Relaxed crystal structures

TlSmSe2 (R-3m), relaxed in PBE:
{"group": "R-3m", "cell": {"a": 4.271, "c": 23.3}, "sites": [["Tl", "3a", 0, 0, 0], ["Sm", "3b", 0, 0, 0.5], ["Se", "6c", 0, 0, 0.236]]}

BaSmCuSe3 (Cmcm), relaxed in PBE:
{"group": "Cmcm", "cell": {"a": 4.221, "b": 14.118, "c": 10.869}, "sites": [["Ba", "4c", 0, 0.7477, 0.25], ["Sm", "4a", 0, 0, 0], ["Cu", "4c", 0, 0.4696, 0.25], ["Se", "8f", 0, 0.3647, 0.0673], ["Se", "4c", 0, 0.0712, 0.25]]}

BaSmCuS3 (Cmcm), relaxed in PBE:
{"group": "Cmcm", "cell": {"a": 4.067, "b": 13.603, "c": 10.47}, "sites": [["Ba", "4c", 0, 0.7453, 0.25], ["Sm", "4a", 0, 0, 0], ["Cu", "4c", 0, 0.4697, 0.25], ["S", "8f", 0, 0.3672, 0.0699], ["S", "4c", 0, 0.0688, 0.25]]}

LiBaSmSe3 (Cmcm), relaxed in PBE:
{"group": "Cmcm", "cell": {"a": 4.307, "b": 14.111, "c": 10.942}, "sites": [["Ba", "4c", 0, 0.7477, 0.25], ["Sm", "4a", 0, 0, 0], ["Li", "4c", 0, 0.4732, 0.25], ["Se", "8f", 0, 0.3663, 0.0646], ["Se", "4c", 0, 0.072, 0.25]]}

CsSmCdSe3 (Cmcm), relaxed in PBE:
{"group": "Cmcm", "cell": {"a": 4.362, "b": 16.365, "c": 11.355}, "sites": [["Cs", "4c", 0, 0.7443, 0.25], ["Sm", "4a", 0, 0, 0], ["Cd", "4c", 0, 0.4621, 0.25], ["Se", "8f", 0, 0.3818, 0.05], ["Se", "4c", 0, 0.0612, 0.25]]}

CsSmZnTe3 (Cmcm), relaxed in PBE:
{"group": "Cmcm", "cell": {"a": 4.489, "b": 17.343, "c": 11.908}, "sites": [["Cs", "4c", 0, 0.7472, 0.25], ["Sm", "4a", 0, 0, 0], ["Zn", "4c", 0, 0.4649, 0.25], ["Te", "8f", 0, 0.3803, 0.0631], ["Te", "4c", 0, 0.0606, 0.25]]}
